Relaxed structures from a DFT study of the aqueous equilibrium [CeF3(H2O)3] ⇌ [CeF3(OH)(H2O)2]⁻ + H⁺

They can include metastable forms and fragments. Learned potentials proposed many of the starting structures.

A dissolved species (1 Ce, 3 F, 5 H and 3 O atoms, charge -1, doublet), relaxed in B3LYP-D4 in a continuum of water:
12
pbc="F F F"
Ce -0.388 1.094 0.566
F -2.489 1.844 0.467
F -0.141 0.446 2.696
F 0.683 3.042 0.384
O -1.53 -1.481 0.015
O 0.102 -0.113 -1.508
O 2.096 -0.234 0.171
H 0.011 0.277 -2.388
H 1.555 -0.349 -0.66
H -0.973 -1.21 -0.767
H 2.117 -1.11 0.587
H -1.044 -2.206 0.437

A dissolved species (1 Ce, 3 F, 3 H and 2 O atoms, charge -1, doublet), relaxed in B3LYP-D4 in a continuum of water:
9
pbc="F F F"
Ce 0.183 1.074 0.302
F 0.971 2.919 -0.669
F 1.846 0.549 1.715
F -1.681 1.774 1.316
O -0.825 -1.727 0.581
O -0.252 -0.305 -1.562
H -0.083 -2.293 0.844
H -0.616 -1.44 -0.354
H 0.456 -0.551 -2.174

A dissolved species (1 Ce, 3 F, 1 H and 1 O atoms, charge -1, doublet), relaxed in B3LYP-D4 in a continuum of water:
6
pbc="F F F"
Ce -0.063 0.231 0.45
F 0.812 1.933 1.644
F 0.16 -1.723 1.512
F -2.281 0.466 0.277
O 0.779 -0.068 -1.663
H 0.594 -0.838 -2.22

A dissolved species (1 Ce, 3 F, 5 H and 3 O atoms, charge -1, doublet), relaxed in B3LYP-D4 in a continuum of water:
12
pbc="F F F"
Ce 1.171 -0.579 -0.264
F 0.386 -2.632 -0.708
F 2.452 -0.051 -2.009
F 2.748 -0.869 1.284
O -0.749 -0.506 1.889
O -1.184 0.347 -1.718
O -0.005 1.469 0.339
H -1.621 -0.818 1.605
H -0.66 0.411 1.506
H -0.957 0.998 -0.998
H -1.986 -0.103 -1.411
H 0.405 2.333 0.485

A dissolved species (1 Ce, 3 F, 3 H and 2 O atoms, charge -1, doublet), relaxed in B3LYP-D4 in a continuum of water:
9
pbc="F F F"
Ce -0.868 0.139 0.042
F -0.898 1.931 -1.331
F -0.78 0.656 2.233
F -3.049 -0.404 -0.086
O 1.773 0.665 -0.105
O -0.026 -1.918 -0.624
H -0.565 -2.721 -0.653
H 2.049 1.567 0.123
H 2.365 0.086 0.401

A dissolved species (1 Ce, 3 F, 3 H and 2 O atoms, charge -1, doublet), relaxed in B3LYP-D4 in a continuum of water:
9
pbc="F F F"
Ce -0.831 0.194 0.161
F -0.863 2.002 -1.186
F -0.554 0.654 2.357
F -3.05 -0.19 0.153
O 1.826 0.538 -0.204
O -0.226 -1.878 -0.691
H -0.895 -2.551 -0.881
H 2.198 1.377 0.111
H 2.396 -0.146 0.18

A dissolved species (1 Ce, 3 F, 3 H and 2 O atoms, charge -1, doublet), relaxed in B3LYP-D4 in a continuum of water:
9
pbc="F F F"
Ce -0.192 -0.633 0.614
F -2.381 -0.797 0.085
F 0.355 0.571 2.441
F 0.034 -2.704 1.467
O -0.552 1.822 -0.472
O 1.371 -0.832 -1.084
H 0.244 2.378 -0.465
H 1.947 -1.604 -1.184
H -0.826 1.799 -1.402

A dissolved species (1 Ce, 3 F, 5 H and 3 O atoms, charge -1, doublet), relaxed in B3LYP-D4 in a continuum of water:
12
pbc="F F F"
Ce 0.978 0.833 -0.098
F 1.662 0.507 2.002
F 0.747 3.046 -0.268
F 2.802 0.554 -1.351
O 0.773 -2.024 -0.228
O -1.692 0.884 1.111
O -0.952 -0.268 -1.126
H -0.031 -1.628 -0.666
H -1.702 0.384 0.246
H -1.26 -0.094 -2.027
H 0.454 -2.4 0.606
H -1.779 0.207 1.799

A dissolved species (1 Ce, 3 F, 3 H and 2 O atoms, charge -1, doublet), relaxed in B3LYP-D4 in a continuum of water:
9
pbc="F F F"
Ce -0.771 -0.437 -0.11
F -2.612 -1.658 0.349
F -0.284 -1.573 -2.007
F -1.788 1.568 0.133
O 0.537 -1.06 1.67
O 1.438 0.938 -0.843
H 1.791 1.518 -0.15
H 0.336 -0.805 2.582
H 1.352 1.509 -1.624

A dissolved species (1 Ce, 3 F, 1 H and 1 O atoms, charge -1, doublet), relaxed in B3LYP-D4 in a continuum of water:
6
pbc="F F F"
Ce -0.439 0.046 0.205
F -0.423 -2.012 1.079
F -2.216 0.068 -1.176
F -0.674 1.45 1.931
O 1.674 0.407 -0.619
H 2.077 0.041 -1.419

A dissolved species (1 Ce, 3 F, 5 H and 3 O atoms, charge -1, doublet), relaxed in B3LYP-D4 in a continuum of water:
12
pbc="F F F"
Ce -0.212 1.287 -0.018
F 1.303 2.609 -0.984
F -0.016 1.681 2.183
F -2.091 2.287 -0.69
O 2.032 -0.515 0.34
O -1.735 -0.996 0.677
O -0.002 -0.791 -1.28
H 1.42 -0.865 -0.368
H -1.358 -1.507 1.409
H -0.051 -0.838 -2.245
H 1.91 -1.106 1.098
H -1.199 -1.246 -0.124

A dissolved species (1 Ce, 3 F, 3 H and 2 O atoms, charge -1, doublet), relaxed in B3LYP-D4 in a continuum of water:
9
pbc="F F F"
Ce -0.84 0.099 0.217
F -1.311 1.943 -1.007
F -0.359 0.4 2.398
F -2.958 -0.629 0.438
O 1.675 0.817 -0.42
O -0.035 -1.847 -0.756
H -0.501 -2.687 -0.639
H 1.964 1.695 -0.124
H 2.364 0.209 -0.107

A dissolved species (1 Ce, 3 F, 1 H and 1 O atoms, charge -1, doublet), relaxed in B3LYP-D4 in a continuum of water:
6
pbc="F F F"
Ce -0.262 0.407 0.12
F -0.114 2.401 -0.899
F -0.248 0.699 2.345
F -2.227 -0.526 -0.387
O 1.4 -1.007 -0.582
H 1.451 -1.973 -0.597

A dissolved species with 12 outer waters (1 Ce, 3 F, 29 H and 15 O atoms, charge -1, doublet), relaxed in B3LYP-D4 in a continuum of water:
48
pbc="F F F"
Ce -0.741 0.104 0.393
F -2.952 0.49 0.029
F -0.643 -0.155 2.724
F -0.152 2.29 0.537
O -1.23 -2.518 0.271
O -0.265 -0.249 -1.933
O 1.69 -0.942 0.644
H -0.472 0.507 -2.512
H 2.016 -1.059 -0.281
H -1.277 -2.708 -0.701
H 1.59 -1.841 1.04
H -0.421 -2.96 0.611
O -0.673 -2.606 3.724
H -1.512 -2.951 3.345
H -0.659 -1.662 3.426
O -2.965 -3.333 2.245
H -3.162 -4.278 2.154
H -2.446 -3.1 1.439
O -0.716 2.318 -3.246
H -0.675 2.74 -4.117
H 0.006 2.735 -2.702
O 2.262 -0.718 -1.99
H 2.495 -1.38 -2.657
H 1.255 -0.545 -2.07
O 0.988 -3.342 1.727
H 0.457 -3.175 2.554
H 1.465 -4.173 1.86
O -1.338 -2.571 -2.438
H -0.677 -3.118 -2.887
H -0.918 -1.652 -2.352
O 1.282 1.455 3.729
H 1.957 1.435 3.02
H 0.568 0.867 3.392
O -2.711 4.712 -0.281
H -2.872 3.905 -0.833
H -3.453 5.3 -0.485
O 3.137 1.164 1.552
H 2.676 0.323 1.305
H 3.994 0.889 1.911
O 1.119 3.319 -1.531
H 1.951 2.788 -1.514
H 0.634 3.005 -0.728
O -3.089 2.454 -1.789
H -3.056 1.704 -1.147
H -2.265 2.382 -2.322
O 3.374 1.71 -1.251
H 3.367 1.602 -0.275
H 3.056 0.84 -1.588

A dissolved species with 12 outer waters (1 Ce, 3 F, 29 H and 15 O atoms, charge -1, doublet), relaxed in B3LYP-D4 in a continuum of water:
48
pbc="F F F"
Ce -0.039 0.807 0.284
F -2.18 1.456 0.882
F 0.684 0.378 2.442
F 0.812 2.967 0.324
O -0.567 -1.761 -0.163
O -0.055 0.792 -2.034
O 2.397 -0.19 -0.056
H 0.75 0.991 -2.549
H 2.551 -0.398 -0.99
H -0.139 -2.069 -0.976
H 2.543 -1.041 0.443
H -0.259 -2.369 0.559
O 2.444 1.533 -3.388
H 3.125 0.845 -3.366
H 2.676 2.145 -2.642
O -0.953 -1.374 3.535
H -0.33 -0.677 3.202
H -1.814 -1.15 3.103
O 2.943 3.24 -1.309
H 2.108 3.214 -0.786
H 3.577 2.78 -0.715
O -4.081 -0.641 -2.179
H -3.218 -0.652 -2.682
H -4.764 -0.899 -2.816
O -3.321 -2.255 -0.046
H -2.35 -2.144 -0.152
H -3.697 -1.729 -0.788
O 0.196 -3.203 1.979
H -0.115 -4.108 2.126
H -0.276 -2.62 2.643
O 2.762 -2.411 1.414
H 3.225 -3.13 0.958
H 1.874 -2.778 1.646
O -3.277 -0.622 2.207
H -3.383 -1.244 1.448
H -2.923 0.192 1.78
O 4.281 1.756 0.701
H 3.783 2.29 1.36
H 3.67 1.018 0.483
O 2.568 3.303 2.309
H 2.832 4.234 2.338
H 1.872 3.254 1.609
O -4.195 1.836 -0.861
H -3.461 1.723 -0.217
H -4.209 0.988 -1.356
O -1.7 -0.646 -3.412
H -1.337 -1.544 -3.42
H -1.03 -0.088 -2.874

A dissolved species with 12 outer waters (1 Ce, 3 F, 25 H and 13 O atoms, charge -1, doublet), relaxed in B3LYP-D4 in a continuum of water:
42
pbc="F F F"
Ce -0.612 -1.31 0.55
F 0.421 -0.35 2.415
F -1.112 -3.498 0.919
F -2.822 -0.864 0.79
O 0.059 -1.299 -1.733
H -0.605 -1.034 -2.399
O 1.619 -3.342 -1.961
H 0.995 -2.54 -2.019
H 2.268 -3.249 -2.672
O 2.668 2.947 1.985
H 3.204 3.076 2.783
H 2.841 2.014 1.707
O -0.099 -5.272 -0.822
H -0.492 -4.652 -0.164
H 0.541 -4.712 -1.309
O 1.819 -2.463 0.636
H 1.955 -2.82 -0.273
H 2.451 -1.728 0.731
O -1.958 -0.283 -3.577
H -1.555 0.004 -4.41
H -2.139 0.551 -3.083
O 1.736 0.668 -1.389
H 1.145 -0.117 -1.648
H 2.14 1.007 -2.201
O -1.26 3.374 4.629
H -0.784 2.966 3.865
H -0.824 3.006 5.412
O -0.577 1.354 -0.101
H -0.433 1.843 0.744
H 0.292 1.36 -0.566
O 0.008 2.272 2.449
H 0.14 1.3 2.573
H 0.925 2.623 2.349
O 2.764 0.309 1.163
H 1.946 0.098 1.668
H 2.454 0.455 0.239
O -2.462 1.9 -1.962
H -1.769 1.815 -1.258
H -2.421 2.817 -2.272
O -4.565 0.597 -0.598
H -3.957 0.034 -0.062
H -3.949 1.142 -1.129

A dissolved species with 12 outer waters (1 Ce, 3 F, 25 H and 13 O atoms, charge -1, doublet), relaxed in B3LYP-D4 in a continuum of water:
42
pbc="F F F"
Ce 0.588 0.459 1.507
F 0.834 2.008 3.136
F 1.657 -1.568 1.751
F -1.555 -0.254 2.001
O 0.008 1.301 -0.611
H -0.334 0.559 -1.147
O -2.1 -2.83 1.389
H -1.979 -1.883 1.628
H -2.823 -2.846 0.719
O -0.49 -1.227 -2.088
H -0.176 -1.847 -1.384
H 0.307 -0.971 -2.606
O 2.243 1.778 -1.817
H 1.325 1.673 -1.379
H 2.263 2.667 -2.201
O -1.877 3.113 -0.323
H -1.134 2.45 -0.488
H -2.124 3.446 -1.198
O -3.994 -2.915 -0.635
H -4.909 -2.786 -0.345
H -3.748 -2.071 -1.1
O 3.023 3.379 2.558
H 3.671 3.3 3.274
H 2.204 2.938 2.897
O -3.428 0.952 0.487
H -2.78 0.511 1.085
H -2.976 1.786 0.219
O -3.168 -0.594 -1.783
H -3.24 -0.008 -0.988
H -2.204 -0.743 -1.914
O 0.235 -2.975 -0.078
H 0.849 -2.532 0.549
H -0.616 -3.008 0.426
O 2.996 1.24 0.786
H 2.907 1.539 -0.148
H 3.166 2.049 1.323
O 1.805 -0.397 -3.443
H 1.623 -0.111 -4.351
H 2.021 0.434 -2.95
O 4.243 -1.711 2.383
H 3.283 -1.695 2.154
H 4.404 -2.609 2.707

A dissolved species with 12 outer waters (1 Ce, 3 F, 33 H and 17 O atoms, charge -1, doublet), relaxed in B3LYP-D4 in a continuum of water:
54
pbc="F F F"
Ce -0.872 1.182 0.204
F -3.141 1.279 0.426
F -1.05 -0.632 1.718
F -0.064 3.209 -0.512
O -1.397 -2.27 -1.226
O 0.56 -0.44 -0.964
O 1.867 0.907 0.964
H 0.683 -0.2 -1.897
H 1.708 0.274 0.221
H -0.646 -1.621 -1.086
H 2.016 0.358 1.769
H -1.203 -3.053 -0.663
O -1.692 1.356 -2.283
H -2.498 0.86 -2.564
H -0.991 1.024 -2.889
O -0.707 2.482 2.448
H -0.023 3.187 2.572
H -0.553 1.826 3.168
O -1.694 -1.975 -3.876
H -1.678 -2.788 -4.402
H -1.576 -2.252 -2.927
O -3.809 -0.234 -3.157
H -3.19 -0.881 -3.556
H -3.965 -0.59 -2.248
O -3.841 -1.128 -0.543
H -2.96 -1.546 -0.697
H -3.635 -0.254 -0.134
O 3.921 2.603 0.407
H 4.334 2.314 -0.42
H 3.219 1.928 0.594
O 1.153 4.47 2.775
H 1.888 4.16 3.324
H 1.537 4.576 1.864
O 0.697 -2.6 1.944
H 0.029 -1.878 1.817
H 1.257 -2.574 1.127
O 2.133 -2.456 -0.387
H 1.543 -1.691 -0.687
H 1.879 -3.206 -0.944
O 2.015 4.627 0.206
H 1.235 4.107 -0.122
H 2.757 3.979 0.201
O -0.388 0.288 4.116
H 0.564 0.068 4.088
H -0.727 -0.142 3.293
O -0.95 -4.376 0.554
H -0.351 -3.869 1.152
H -0.41 -5.112 0.226
O 0.163 0.056 -3.896
H 0.37 0.4 -4.778
H -0.44 -0.713 -4.042
O 2.152 -0.654 3.253
H 3.028 -0.909 3.579
H 1.743 -1.478 2.892
